Relaxed structures from a DFT study of a vacancy of C next to a vacancy of C in C (Fd-3m)

They can include metastable forms and reference structures, such as a clean host or a free molecule. Learned potentials proposed many of the starting structures, and made any amorphous part.

A periodic cell (C254, charge -2), relaxed in DD-r2SCAN (17.3% exact exchange):
254
Lattice="-7.0916 7.0916 7.0916 7.0916 -7.0916 7.0916 7.0916 7.0916 -7.0916" pbc="T T T"
C 6.206 6.205 -6.206
C 5.32 7.091 -5.32
C 6.204 4.431 -4.432
C 9.75 4.432 -4.433
C 4.434 6.206 -4.434
C 3.545 3.547 -3.545
C 7.092 3.548 -3.543
C 5.317 5.318 -3.546
C 3.549 7.088 -3.549
C 5.318 8.864 -3.545
C 3.545 10.637 -3.545
C 2.656 2.664 -2.656
C 6.204 2.66 -2.66
C 9.75 2.658 -2.66
C 4.427 4.435 -2.656
C 7.977 4.434 -2.657
C 6.203 6.205 -2.659
C 4.43 7.978 -2.658
C 2.658 9.75 -2.658
C 2.649 6.214 -2.649
C 3.545 1.774 -1.773
C 10.636 1.772 -1.772
C 5.317 3.546 -1.773
C 8.865 3.547 -1.772
C 1.77 3.554 -1.77
C 3.537 5.321 -1.77
C 7.091 5.32 -1.772
C 1.813 7.13 -1.813
C 5.315 7.091 -1.772
C 3.546 8.867 -1.767
C 1.77 10.632 -1.77
C 2.658 0.888 -0.886
C 6.206 0.886 -0.886
C 0.885 2.666 -0.886
C 4.434 2.657 -0.885
C 7.977 2.659 -0.887
C 11.521 2.658 -0.887
C 2.649 4.442 -0.877
C 6.203 4.433 -0.886
C 4.425 6.206 -0.886
C 2.643 7.966 -0.89
C 6.203 7.977 -0.886
C 0.884 9.74 -0.884
C 2.658 11.522 -0.886
C 0 0 0
C 3.545 0 0
C 7.091 0 0.001
C 10.637 0 0.001
C 1.771 1.776 0
C 5.32 1.771 0
C 8.863 1.772 0.001
C 3.549 3.542 -0.003
C 7.091 3.546 0
C 10.635 3.543 0.001
C 0.002 3.557 -0.002
C 1.813 5.278 0.039
C 5.315 5.32 0
C 3.534 7.089 -0.002
C 1.76 8.849 0.004
C 5.316 8.864 0
C 0 10.631 0
C 1.772 12.409 0
C 6.205 -0.886 0.888
C 9.75 -0.886 0.888
C 0.886 0.888 0.886
C 4.432 0.886 0.887
C 7.977 0.886 0.888
C 11.524 0.887 0.886
C -0.884 2.664 0.884
C 2.658 2.661 0.887
C 6.205 2.659 0.887
C 9.749 2.658 0.886
C 0.89 4.448 0.875
C 4.43 4.433 0.887
C 7.978 4.434 0.885
C -0.928 6.167 0.927
C 2.643 6.202 0.875
C 6.203 6.205 0.886
C 0.925 8.019 0.927
C 4.427 7.975 0.884
C -0.884 9.743 0.884
C 2.661 9.752 0.881
C 0.885 11.521 0.886
C 3.544 -1.772 1.772
C 7.092 -1.772 1.776
C 10.637 -1.773 1.774
C 1.771 0.001 1.772
C 5.319 0 1.775
C 8.863 -0.001 1.776
C -0.001 1.775 1.773
C 3.544 1.773 1.773
C 7.091 1.772 1.775
C 10.636 1.772 1.774
C -1.772 3.547 1.772
C 1.767 3.545 1.776
C 5.318 3.547 1.773
C 8.863 3.547 1.772
C -0.004 5.331 1.758
C 3.546 5.324 1.776
C 7.091 5.32 1.772
C -1.764 7.083 1.763
C 1.76 7.095 1.758
C 5.316 7.092 1.773
C 0.009 8.855 1.763
C 3.544 8.863 1.772
C -1.771 10.633 1.771
C 1.773 10.636 1.772
C 0 12.409 1.773
C 0.884 6.207 2.649
C 6.204 -2.659 2.661
C 9.748 -2.657 2.664
C 0.886 -0.887 2.659
C 4.429 -0.887 2.658
C 7.977 -0.886 2.666
C -0.887 0.887 2.659
C 2.657 0.886 2.659
C 6.207 0.884 2.665
C 9.75 0.887 2.661
C -2.659 2.66 2.659
C 0.887 2.658 2.662
C 4.432 2.659 2.66
C 7.978 2.662 2.658
C -0.882 4.43 2.661
C 2.658 4.433 2.658
C 6.205 4.434 2.659
C -2.664 6.209 2.663
C 4.433 6.204 2.662
C -0.884 7.975 2.652
C 2.661 7.973 2.661
C 6.204 7.978 2.659
C -2.659 9.75 2.659
C 0.882 9.755 2.663
C 4.431 9.75 2.659
C 3.546 -3.545 3.547
C 1.773 -1.773 3.547
C 5.316 -1.768 3.545
C -0.001 0 3.546
C 3.544 0.001 3.544
C 1.771 1.772 3.547
C 5.319 1.772 3.547
C 8.859 1.776 3.545
C -0.001 3.543 3.548
C 3.545 3.546 3.546
C 7.09 3.548 3.544
C -1.773 5.318 3.545
C 1.77 5.322 3.541
C 5.319 5.32 3.547
C 8.864 5.318 3.547
C -3.549 7.09 3.548
C 0 7.091 3.539
C 3.548 7.092 3.548
C -1.771 8.862 3.542
C 1.773 8.864 3.545
C 8.861 -1.77 3.554
C 7.093 -0.002 3.557
C 6.204 -4.431 4.433
C 4.433 -2.658 4.434
C 7.968 -2.65 4.442
C 2.661 -0.887 4.433
C 6.216 -0.89 4.448
C 0.886 0.885 4.434
C 4.431 0.881 4.43
C 7.981 0.875 4.448
C -0.886 2.658 4.434
C 2.659 2.658 4.433
C 6.21 2.66 4.43
C -2.659 4.433 4.432
C 0.886 4.433 4.431
C 4.433 4.432 4.433
C 7.978 4.431 4.433
C -4.435 6.206 4.434
C -0.886 6.206 4.43
C 2.658 6.205 4.431
C 6.206 6.205 4.434
C -2.66 7.979 4.432
C 0.885 7.977 4.43
C 4.433 7.977 4.434
C 7.092 -5.316 5.32
C 5.316 -3.547 5.324
C 3.55 -1.77 5.322
C 7.052 -1.813 5.278
C 1.774 0 5.32
C 5.334 0.004 5.331
C -0.001 1.772 5.32
C 3.547 1.772 5.319
C 7.087 1.758 5.331
C -1.772 3.547 5.32
C 1.772 3.547 5.318
C 5.319 3.544 5.319
C -3.547 5.318 5.319
C 0 5.32 5.318
C 3.544 5.319 5.318
C 7.091 5.317 5.32
C -5.32 7.092 5.32
C -1.773 7.091 5.317
C 1.771 7.091 5.318
C 5.319 7.092 5.32
C 0 8.864 5.317
C 6.205 -6.204 6.206
C 2.66 -2.659 6.205
C 6.216 -2.644 6.202
C 0.886 -0.886 6.206
C 4.443 -0.884 6.208
C 2.662 0.886 6.206
C 6.164 0.927 6.167
C -2.658 2.662 6.205
C 0.886 2.659 6.206
C 4.428 2.663 6.209
C -0.886 4.434 6.205
C 2.657 4.434 6.206
C 6.205 4.429 6.206
C -6.206 6.205 6.206
C -2.66 6.205 6.205
C 0.886 6.205 6.205
C 4.432 6.205 6.206
C 2.657 7.977 6.205
C 5.319 -5.317 7.092
C 1.774 -1.772 7.092
C 5.334 -1.761 7.096
C -0.001 0 7.092
C 3.552 0 7.091
C 1.774 1.772 7.092
C 5.328 1.763 7.083
C -3.544 3.548 7.093
C 0 3.546 7.092
C 3.543 3.548 7.091
C -1.772 5.32 7.092
C 1.771 5.32 7.092
C 5.319 5.317 7.092
C 4.431 -2.662 7.973
C 2.662 -0.886 7.977
C 0.886 0.886 7.977
C 4.44 0.884 7.976
C -0.888 2.659 7.978
C 2.66 2.66 7.979
C -2.659 4.434 7.977
C 0.886 4.433 7.98
C 4.431 4.431 7.979
C -4.434 6.205 7.977
C 3.547 -1.773 8.864
C 1.774 0 8.864
C 0 1.771 8.863
C 3.55 1.77 8.862
C -1.773 3.547 8.865
C 1.773 3.546 8.866
C 0.885 2.657 9.749
C 2.659 -2.659 9.75
C 0.886 -0.886 9.751
C 2.66 0.887 9.751
C 0 0 10.638
C -1.773 1.773 10.639
C 1.773 1.774 10.637
C 0.003 3.542 10.634
C 0.886 0.888 11.525

A periodic cell (C254), relaxed in r2SCAN:
254
Lattice="-7.1201 7.1201 7.1201 7.1201 -7.1201 7.1201 7.1201 7.1201 -7.1201" pbc="T T T"
C 6.23 6.229 -6.231
C 5.341 7.121 -5.342
C 4.451 6.228 -4.452
C 8.007 6.23 -4.452
C 3.559 3.561 -3.56
C 7.119 3.561 -3.556
C 10.678 3.56 -3.56
C 5.34 5.338 -3.561
C 8.897 5.34 -3.561
C 3.564 7.119 -3.565
C 3.558 10.678 -3.559
C 2.667 2.677 -2.668
C 6.229 2.67 -2.668
C 9.791 2.671 -2.667
C 4.45 4.45 -2.67
C 8.009 4.452 -2.668
C 2.662 6.22 -2.663
C 6.229 6.23 -2.671
C 4.447 8.007 -2.669
C 2.665 9.781 -2.666
C 3.558 1.783 -1.779
C 7.12 1.78 -1.778
C 10.682 1.782 -1.777
C 1.776 3.572 -1.777
C 5.341 3.56 -1.779
C 8.9 3.561 -1.778
C 3.564 5.338 -1.779
C 7.119 5.341 -1.779
C 1.826 7.131 -1.827
C 5.34 7.119 -1.78
C 3.556 8.893 -1.779
C 1.774 10.667 -1.774
C 2.668 0.893 -0.89
C 6.229 0.889 -0.889
C 9.791 0.891 -0.888
C 0.891 2.681 -0.891
C 4.453 2.669 -0.889
C 8.01 2.67 -0.888
C 6.23 4.45 -0.889
C 2.672 4.462 -0.886
C 4.451 6.229 -0.889
C 2.648 7.975 -0.88
C 6.229 8.01 -0.891
C 0.88 9.768 -0.881
C 4.445 9.784 -0.888
C 2.665 11.563 -0.889
C 0.888 13.349 -0.889
C -0.001 0.002 0
C 3.557 0 -0.001
C 7.119 0 0
C 10.681 0.001 0.001
C 1.778 1.786 -0.001
C 5.341 1.779 0
C 8.901 1.781 0.001
C 0.008 3.582 -0.008
C 3.57 3.556 0.002
C 7.12 3.56 0.002
C 5.342 5.34 0.002
C 3.562 7.115 0.005
C 1.757 8.867 0.006
C 5.339 8.898 0
C -0.003 10.669 0.002
C 3.555 10.674 0
C 1.776 12.456 -0.001
C 1.871 5.301 0.06
C 9.79 -0.89 0.89
C 0.888 0.894 0.888
C 4.448 0.89 0.889
C 8.01 0.89 0.891
C 11.572 0.893 0.89
C -0.886 2.683 0.885
C 2.669 2.675 0.889
C 6.231 2.669 0.891
C 9.791 2.672 0.892
C 8.01 4.449 0.892
C 0.894 4.483 0.868
C 4.454 4.45 0.894
C -0.938 6.219 0.937
C 2.678 6.231 0.895
C 6.231 6.229 0.892
C 4.45 8.008 0.891
C -0.888 9.778 0.888
C 2.67 9.783 0.893
C 0.887 11.564 0.89
C 0.949 8.05 0.983
C 1.775 0.001 1.777
C 5.336 -0.001 1.777
C 8.899 -0.001 1.78
C 0 1.787 1.776
C 3.557 1.781 1.779
C 7.119 1.778 1.781
C 10.68 1.782 1.78
C -1.777 3.569 1.777
C 1.782 3.567 1.781
C 5.342 3.559 1.782
C 8.9 3.558 1.783
C 3.574 5.342 1.793
C 7.12 5.339 1.783
C 0.008 5.375 1.759
C -1.775 7.13 1.774
C 1.784 7.119 1.789
C 5.342 7.12 1.783
C 0.002 8.888 1.783
C 3.561 8.897 1.784
C -1.779 10.673 1.779
C 1.777 10.675 1.781
C -0.001 12.458 1.779
C 9.789 -2.67 2.669
C 4.44 -0.89 2.661
C 8.008 -0.891 2.669
C -0.891 0.893 2.668
C 2.663 0.891 2.665
C 6.228 0.888 2.669
C 9.788 0.887 2.672
C -2.671 2.672 2.67
C 0.888 2.676 2.667
C 4.448 2.67 2.669
C 8.008 2.664 2.674
C 6.231 4.448 2.673
C 9.789 4.448 2.672
C -0.891 4.457 2.667
C 2.672 4.453 2.673
C -2.677 6.231 2.676
C 0.893 6.235 2.673
C 4.458 6.23 2.679
C 8.009 6.229 2.673
C -0.891 8.012 2.676
C 2.682 8.009 2.686
C -2.671 9.789 2.671
C 0.89 9.794 2.681
C -0.89 11.567 2.669
C 2.667 11.569 2.669
C 5.326 -1.779 3.545
C 8.898 -1.782 3.555
C -0.002 0.001 3.558
C 3.55 0 3.552
C 7.115 -0.005 3.558
C -1.781 1.782 3.559
C 1.777 1.782 3.557
C 5.336 1.777 3.558
C 8.899 1.773 3.564
C 0 3.566 3.557
C 3.56 3.56 3.562
C 7.12 3.554 3.564
C -1.781 5.343 3.559
C 1.779 5.342 3.562
C 5.344 5.339 3.566
C 8.899 5.337 3.563
C -3.563 7.122 3.563
C 0 7.121 3.562
C 3.567 7.12 3.569
C -1.781 8.9 3.562
C 1.782 8.9 3.566
C 4.447 -2.667 4.447
C 8.006 -2.658 4.448
C 2.666 -0.89 4.448
C 6.224 -0.889 4.442
C 0.887 0.891 4.448
C 4.434 0.888 4.437
C -0.893 2.672 4.448
C 2.666 2.671 4.449
C 6.226 2.663 4.45
C 6.231 -4.445 4.45
C 8 0.855 4.472
C -2.673 4.448 4.451
C 4.451 4.449 4.452
C 8.008 4.443 4.454
C 0.889 4.452 4.45
C -4.453 6.229 4.452
C -0.891 6.231 4.451
C 2.671 6.231 4.454
C 6.232 6.229 4.454
C -2.673 8.012 4.452
C 0.89 8.011 4.454
C 4.454 8.011 4.456
C 7.059 -1.82 5.248
C 7.12 -5.334 5.341
C 5.338 -3.553 5.338
C 3.558 -1.778 5.34
C 1.777 0.001 5.339
C 5.33 -0.001 5.336
C -0.002 1.781 5.339
C 3.553 1.78 5.337
C -1.783 3.558 5.339
C 1.777 3.561 5.34
C 5.339 3.555 5.342
C -3.564 5.337 5.341
C -0.002 5.34 5.34
C 3.56 5.34 5.342
C 7.12 5.336 5.343
C -5.342 7.121 5.341
C -1.783 7.12 5.341
C 1.78 7.121 5.342
C 5.343 7.121 5.344
C 7.114 1.747 5.363
C 6.231 -6.226 6.231
C 4.452 -4.444 6.231
C 2.669 -2.668 6.231
C 6.251 -2.637 6.225
C 0.888 -0.89 6.231
C 4.446 -0.885 6.226
C 2.666 0.89 6.229
C 6.136 0.929 6.17
C 0.888 2.67 6.229
C 4.438 2.674 6.229
C -0.893 4.449 6.23
C 6.23 4.444 6.232
C 2.667 4.452 6.23
C -2.674 6.229 6.23
C 0.889 6.23 6.231
C 4.451 6.23 6.232
C 5.343 -5.333 7.12
C 3.563 -3.554 7.119
C 1.779 -1.78 7.121
C 5.36 -1.745 7.111
C -0.001 0 7.12
C 3.557 0.001 7.12
C 1.777 1.78 7.12
C 5.336 1.768 7.117
C -0.002 3.56 7.119
C 3.555 3.561 7.12
C -1.783 5.339 7.119
C 1.778 5.341 7.12
C 5.34 5.337 7.121
C 4.452 -2.663 8.01
C 2.668 -0.889 8.011
C 0.888 0.889 8.01
C 4.444 0.892 8.01
C -0.892 2.669 8.009
C 2.667 2.67 8.01
C -2.674 4.448 8.008
C 0.888 4.45 8.009
C 4.45 4.447 8.01
C -4.455 6.229 8.007
C -0.893 6.229 8.009
C 3.561 -1.777 8.9
C 1.778 0 8.902
C -0.001 1.779 8.899
C 3.557 1.78 8.901
C -1.783 3.559 8.897
C 1.778 3.56 8.899
C -3.566 5.339 8.895
C -0.002 5.34 8.897
C 3.56 5.338 8.899
C -0.889 0.89 9.792
C 2.667 0.892 9.792
C -2.67 2.67 9.791
C 0.888 2.669 9.787
C -0.894 4.45 9.785
C 0 0 10.683
C -1.78 1.781 10.682
C 1.778 1.783 10.682
C -0.002 3.556 10.67
C 0.889 0.893 11.572

A periodic cell (C254, charge -2), relaxed in r2SCAN:
254
Lattice="-7.1201 7.1201 7.1201 7.1201 -7.1201 7.1201 7.1201 7.1201 -7.1201" pbc="T T T"
C 6.23 6.23 -6.231
C 5.341 7.119 -5.341
C 9.789 4.45 -4.451
C 4.452 6.231 -4.452
C 6.229 4.449 -4.45
C 3.559 3.561 -3.559
C 7.121 3.562 -3.558
C 5.338 5.34 -3.56
C 3.563 7.117 -3.564
C 5.339 8.9 -3.559
C 3.559 10.68 -3.559
C 2.667 2.675 -2.667
C 6.229 2.67 -2.671
C 9.789 2.669 -2.67
C 4.445 4.453 -2.667
C 8.009 4.452 -2.668
C 2.658 6.241 -2.658
C 6.228 6.23 -2.669
C 4.448 8.01 -2.669
C 2.668 9.789 -2.669
C 3.56 1.781 -1.78
C 10.679 1.779 -1.779
C 1.776 3.569 -1.776
C 5.338 3.56 -1.78
C 8.9 3.561 -1.779
C 3.551 5.343 -1.776
C 7.119 5.341 -1.779
C 5.337 7.119 -1.779
C 1.821 7.162 -1.821
C 3.561 8.903 -1.774
C 1.776 10.675 -1.777
C 2.669 0.892 -0.89
C 6.23 0.889 -0.89
C 0.889 2.677 -0.889
C 4.452 2.668 -0.888
C 8.009 2.67 -0.89
C 11.567 2.668 -0.89
C 2.658 4.461 -0.879
C 6.228 4.451 -0.89
C 4.442 6.231 -0.889
C 2.653 7.998 -0.894
C 6.228 8.009 -0.889
C 0.887 9.779 -0.887
C 2.669 11.568 -0.89
C 0 0 0
C 3.559 0 0
C 7.12 0 0.001
C 10.679 0 0.001
C 1.779 1.783 0
C 5.341 1.778 0
C 8.898 1.779 0.001
C 0.002 3.572 -0.002
C 3.563 3.556 -0.003
C 7.119 3.56 0
C 10.678 3.557 0.001
C 1.821 5.298 0.042
C 5.337 5.341 0
C 3.548 7.118 -0.002
C 1.767 8.884 0.004
C 5.338 8.899 0
C 0 10.673 0
C 1.779 12.459 0
C 6.23 -0.89 0.892
C 9.789 -0.89 0.892
C 0.889 0.891 0.889
C 4.45 0.89 0.891
C 8.009 0.889 0.892
C 11.57 0.891 0.89
C -0.888 2.675 0.887
C 2.669 2.671 0.891
C 6.23 2.669 0.891
C 9.788 2.669 0.889
C 0.894 4.467 0.878
C 4.448 4.451 0.891
C 8.01 4.451 0.889
C -0.932 6.189 0.932
C 2.653 6.226 0.878
C 6.228 6.23 0.889
C 4.444 8.007 0.887
C 0.931 8.052 0.932
C -0.887 9.781 0.887
C 2.673 9.792 0.885
C 0.889 11.567 0.889
C 3.558 -1.779 1.779
C 7.12 -1.779 1.783
C 10.68 -1.781 1.781
C 1.778 0.001 1.779
C 5.34 0 1.782
C 8.899 -0.001 1.783
C -0.001 1.782 1.78
C 3.559 1.78 1.78
C 7.119 1.779 1.782
C 10.679 1.78 1.781
C -1.779 3.561 1.779
C 1.774 3.559 1.783
C 5.339 3.561 1.78
C 8.898 3.561 1.779
C 3.561 5.345 1.783
C 7.119 5.341 1.779
C -0.005 5.353 1.764
C -1.769 7.109 1.769
C 1.767 7.124 1.764
C 5.338 7.12 1.78
C 0.01 8.889 1.769
C 3.558 8.899 1.779
C -1.778 10.675 1.777
C 1.78 10.679 1.779
C 0 12.459 1.78
C 6.229 -2.669 2.672
C 9.787 -2.667 2.675
C 0.889 -0.89 2.67
C 4.447 -0.891 2.668
C 8.009 -0.89 2.677
C -0.89 0.891 2.669
C 2.668 0.889 2.669
C 6.232 0.887 2.676
C 9.789 0.89 2.672
C -2.67 2.67 2.67
C 0.89 2.668 2.673
C 4.45 2.669 2.671
C 8.01 2.673 2.668
C -0.885 4.447 2.672
C 2.668 4.451 2.669
C 6.23 4.452 2.669
C -2.674 6.233 2.674
C 0.887 6.233 2.659
C 4.451 6.229 2.673
C -0.887 8.007 2.662
C 2.673 8.005 2.672
C 6.229 8.01 2.669
C -2.67 9.789 2.669
C 0.887 9.794 2.674
C 4.449 9.79 2.67
C 3.56 -3.559 3.561
C 1.78 -1.78 3.561
C 5.336 -1.775 3.559
C 8.896 -1.777 3.569
C -0.001 0 3.561
C 3.558 0.001 3.558
C 7.122 -0.002 3.572
C 1.778 1.779 3.561
C 5.341 1.779 3.561
C 8.894 1.783 3.559
C -0.001 3.557 3.562
C 3.559 3.561 3.56
C 7.119 3.562 3.558
C -1.78 5.34 3.559
C 1.776 5.343 3.555
C 5.341 5.341 3.561
C 8.899 5.339 3.561
C -3.563 7.119 3.562
C 0 7.12 3.553
C 3.562 7.121 3.562
C -1.778 8.897 3.555
C 1.78 8.899 3.559
C 4.448 0.885 4.447
C 6.235 2.671 4.447
C -2.67 4.451 4.45
C 0.89 4.451 4.449
C -0.89 6.231 4.447
C 2.669 6.23 4.449
C -2.671 8.011 4.449
C 0.889 8.009 4.447
C 6.229 -4.449 4.451
C 4.451 -2.669 4.451
C 7.999 -2.659 4.462
C 2.671 -0.89 4.451
C 6.242 -0.894 4.467
C 0.89 0.889 4.452
C 8.014 0.877 4.467
C -0.89 2.669 4.452
C 2.67 2.669 4.451
C 4.45 4.45 4.451
C 8.01 4.448 4.451
C -4.452 6.231 4.452
C 6.231 6.23 4.452
C 4.45 8.009 4.452
C 7.12 -5.337 5.341
C 5.336 -3.561 5.346
C 3.565 -1.777 5.343
C 7.078 -1.822 5.299
C 1.781 0 5.341
C -0.001 1.779 5.342
C 3.561 1.779 5.34
C -1.779 3.561 5.341
C 1.779 3.561 5.34
C 5.34 3.559 5.34
C -3.561 5.339 5.341
C 0 5.341 5.339
C 3.559 5.34 5.34
C 7.12 5.339 5.341
C -5.342 7.12 5.341
C -1.78 7.12 5.339
C 1.779 7.12 5.339
C 5.341 7.121 5.342
C 0 8.9 5.339
C 5.356 0.004 5.353
C 7.115 1.763 5.353
C 6.23 -6.229 6.231
C 2.671 -2.669 6.23
C 6.242 -2.654 6.226
C 0.89 -0.89 6.231
C 4.461 -0.888 6.233
C 2.672 0.889 6.231
C 6.188 0.932 6.189
C -2.669 2.673 6.23
C 0.89 2.67 6.231
C 4.446 2.674 6.233
C 6.23 4.447 6.231
C -0.889 4.451 6.23
C 2.668 4.452 6.231
C -6.231 6.23 6.231
C -2.67 6.23 6.23
C 0.889 6.23 6.23
C 4.45 6.23 6.231
C 2.668 8.009 6.23
C 5.34 -5.338 7.12
C 1.781 -1.779 7.12
C 5.356 -1.767 7.124
C -0.001 0 7.12
C 3.567 0 7.12
C 1.781 1.779 7.12
C 5.351 1.769 7.11
C -3.558 3.562 7.121
C 0 3.56 7.121
C 3.557 3.562 7.119
C -1.779 5.341 7.121
C 1.779 5.341 7.121
C 5.34 5.338 7.12
C 4.448 -2.673 8.005
C 2.672 -0.889 8.009
C 0.89 0.889 8.009
C 4.458 0.887 8.007
C -0.891 2.669 8.01
C 2.671 2.67 8.011
C 4.449 4.449 8.011
C -2.67 4.452 8.009
C 0.889 4.451 8.012
C -4.452 6.23 8.009
C 3.561 -1.78 8.899
C 1.781 0 8.9
C 0 1.778 8.899
C 3.564 1.777 8.897
C -1.78 3.561 8.901
C 1.78 3.56 8.902
C 2.67 -2.67 9.789
C 0.89 -0.89 9.79
C 2.671 0.891 9.791
C 0.888 2.668 9.788
C 0 0 10.681
C -1.78 1.78 10.681
C 1.78 1.781 10.68
C 0.002 3.556 10.677
C 0.889 0.892 11.571
